Relaxed structures from a DFT study of one Pb atom on free-standing pristine monolayer 1H-NbS2

They can include metastable forms and reference structures, such as a clean host or a free molecule. Learned potentials proposed many of the starting structures, and made any amorphous part.

A slab (Nb16PbS32), relaxed in rev-vdW-DF2:
49
Lattice="13.3287 0 0 -6.6643 11.543 0 0 0 17" pbc="T T F"
S 5.001 0.968 6.012
S 11.654 0.968 6.007
S 0.004 3.845 6.035
S 3.323 3.847 6.045
S 6.668 3.845 6.046
S -1.673 6.741 6.046
S 1.666 6.734 6
S 4.994 6.741 6.045
S 8.326 6.726 6.011
S -0.01 9.622 6.046
S 3.337 9.619 6.034
S 1.661 0.973 6.092
S 8.323 0.976 6.055
S 9.98 3.847 6.054
S -3.329 9.617 6.086
S 6.652 9.617 6.091
Nb -0.068 1.922 7.6
Nb 3.397 1.919 7.602
Nb 6.634 1.918 7.612
Nb 10.029 1.904 7.61
Nb -1.663 4.791 7.593
Nb 1.66 4.838 7.593
Nb 5.011 4.801 7.596
Nb 8.32 4.836 7.611
Nb -3.37 7.647 7.599
Nb 6.701 7.642 7.601
Nb 0.036 7.676 7.591
Nb 3.304 7.688 7.592
Nb -4.997 10.58 7.608
Nb -1.644 10.637 7.6
Nb 1.683 10.587 7.594
Nb 4.966 10.642 7.6
S -1.667 6.732 9.148
S 0 9.619 9.149
S 1.663 1.023 9.173
S 5.01 0.972 9.211
S 8.325 0.971 9.16
S 11.648 0.971 9.212
S 6.665 3.847 9.171
S 9.986 3.847 9.16
S 0 3.852 9.161
S 3.326 3.855 9.154
S 1.665 6.735 9.188
S 4.988 6.734 9.153
S 8.327 6.717 9.21
S -3.281 9.589 9.177
S 3.329 9.619 9.161
S 6.609 9.591 9.173
Pb -5.003 10.583 11

A slab (Nb16PbS32), relaxed in rev-vdW-DF2:
49
Lattice="13.3287 0 0 -6.6643 11.543 0 0 0 17" pbc="T T F"
S 5.017 0.962 6.015
S 8.311 0.966 6.027
S 11.641 0.975 6.048
S 6.668 3.847 5.988
S -0.004 3.87 5.99
S 3.339 3.861 6.031
S 9.983 3.864 6.027
S -1.674 6.735 6.026
S 1.664 6.735 6.023
S 4.991 6.722 6.032
S 8.341 6.719 6.015
S -3.311 9.608 5.981
S -0.005 9.627 6.025
S 3.312 9.613 5.99
S 1.681 0.976 6.056
S 6.661 9.601 6.055
Nb -0.004 1.977 7.543
Nb -4.934 10.544 7.543
Nb 4.951 10.559 7.543
Nb 3.402 1.938 7.583
Nb 6.655 1.971 7.591
Nb 9.952 1.951 7.582
Nb -1.658 4.794 7.579
Nb 1.66 4.795 7.578
Nb 5.054 4.778 7.591
Nb 8.286 4.795 7.591
Nb 6.688 7.63 7.582
Nb -3.349 7.715 7.579
Nb 0.003 7.695 7.579
Nb 3.343 7.709 7.578
Nb -1.69 10.587 7.58
Nb 1.685 10.583 7.579
S 1.668 0.962 9.124
S 8.313 0.965 9.147
S 11.661 0.964 9.135
S 3.338 3.861 9.143
S 9.986 3.862 9.148
S -1.676 6.733 9.137
S 1.669 6.733 9.139
S 4.991 6.723 9.143
S -0.004 9.629 9.138
S 6.666 9.619 9.124
S 5.018 0.96 9.16
S -0.001 3.845 9.159
S 6.668 3.847 9.198
S 8.343 6.719 9.16
S -3.331 9.62 9.168
S 3.335 9.623 9.159
Pb -6.654 11.539 11.019

A slab (Nb16PbS32), relaxed in rev-vdW-DF2:
49
Lattice="13.3287 0 0 -6.6643 11.543 0 0 0 17" pbc="T T F"
S 4.989 0.966 6.046
S 8.335 0.962 6.034
S 3.335 3.856 6.011
S 9.988 3.854 6.007
S -1.662 6.732 6.033
S 1.657 6.736 6.043
S 5.002 6.734 6.046
S -3.339 9.629 6.046
S 0.001 9.622 6.001
S 3.328 9.63 6.045
S 6.66 9.616 6.013
S 1.668 0.963 6.084
S 11.65 0.962 6.091
S -0.005 3.861 6.089
S 6.657 3.863 6.054
S 8.315 6.735 6.055
Nb 0 1.925 7.607
Nb 6.684 1.93 7.593
Nb 3.356 1.98 7.598
Nb 9.963 1.984 7.601
Nb -1.733 4.811 7.599
Nb 1.728 4.808 7.599
Nb 4.97 4.806 7.61
Nb 8.364 4.791 7.609
Nb -3.326 7.68 7.593
Nb -0.008 7.726 7.592
Nb 3.343 7.692 7.596
Nb 6.654 7.726 7.611
Nb -5.033 10.536 7.6
Nb 5.032 10.531 7.602
Nb -1.629 10.561 7.592
Nb 1.639 10.576 7.595
S 4.998 0.965 9.148
S -3.332 9.62 9.149
S 1.717 0.935 9.175
S 11.608 0.937 9.173
S 8.327 0.963 9.163
S -0.003 3.912 9.172
S 3.343 3.86 9.207
S 6.658 3.859 9.159
S 9.983 3.858 9.211
S -1.666 6.738 9.161
S 1.66 6.743 9.153
S 4.998 6.735 9.169
S 8.32 6.736 9.158
S -0.001 9.621 9.189
S 3.323 9.623 9.156
S 6.662 9.606 9.209
Pb -0.004 1.93 10.999
